Relaxed surfaces of Pb2Li3Lu3Te8 (P2/m)

Miller indices refer to the conventional cell with roughly a = 8.7 Å, b = 4.4 Å, c = 12.5 Å, beta = 90.2°. A slab's termination, or an adsorbate's site, needn't be the most stable one. Unless it was free, the lattice is the bulk crystal's, which may come from another functional.

A (210) slab (12 Li, 12 Lu, 8 Pb and 32 Te atoms), relaxed in r2SCAN+rVV10 with the first 32 atoms held:
64
Lattice="12.2732 0 0 -0.0401 12.4721 0 0 0 24.8891" pbc="T T F"
Li 3.136 6.454 10.737
Te 6.17 0.135 10.818
Te 9.098 3.257 10.814
Te 3.173 9.469 10.838
Lu 3.153 0.031 10.92
Te 0.09 0.067 10.885
Lu 6.117 3.184 10.886
Pb 12.253 3.184 10.886
Lu 9.08 6.337 10.852
Te 12.143 6.301 10.887
Li 6.097 9.42 10.886
Te 9.02 9.372 10.933
Pb 12.233 9.42 10.886
Te 3.135 3.111 10.958
Te 6.063 6.233 10.954
Li 9.057 12.386 11.034
Te 6.17 3.187 13.935
Te 9.098 6.309 13.932
Li 3.136 9.506 13.855
Pb 0 0 14.003
Te 3.213 0.048 13.956
Li 6.137 0 14.003
Te 0.09 3.119 14.002
Lu 3.153 3.083 14.037
Pb -0.02 6.236 14.003
Lu 6.117 6.236 14.003
Lu 9.08 9.389 13.969
Te 12.143 9.353 14.004
Te 3.135 6.163 14.075
Te 6.063 9.285 14.071
Te 9.02 12.424 14.051
Li 9.097 2.966 14.152
Te 9.079 0.256 7.643
Te 6.089 9.605 7.595
Te 12.079 3.23 7.671
Te 0.152 9.465 7.656
Pb 12.199 0.125 7.815
Te 6.093 3.099 7.828
Pb 0.055 6.387 7.815
Te 3.188 6.45 7.817
Te 3.179 0.009 7.862
Lu 9.1 3.235 7.942
Te 8.984 6.257 7.861
Lu 6.164 0.069 7.964
Lu 3.142 9.401 7.98
Li 3.266 3.646 8.089
Li 6.082 6.758 8.075
Li 8.879 9.215 8.053
Li 3.355 0.205 16.836
Li 6.151 2.663 16.814
Li 8.968 5.775 16.801
Lu 9.091 0.019 16.909
Lu 3.133 6.185 16.947
Lu 6.069 9.351 16.925
Te 3.249 3.164 17.029
Te 9.055 9.411 17.027
Te 9.045 2.971 17.072
Pb 12.178 3.033 17.074
Te 6.14 6.321 17.061
Pb 0.035 9.295 17.074
Te 0.154 6.19 17.218
Te 3.154 9.164 17.246
Te 12.041 12.427 17.233
Te 6.104 12.288 17.294
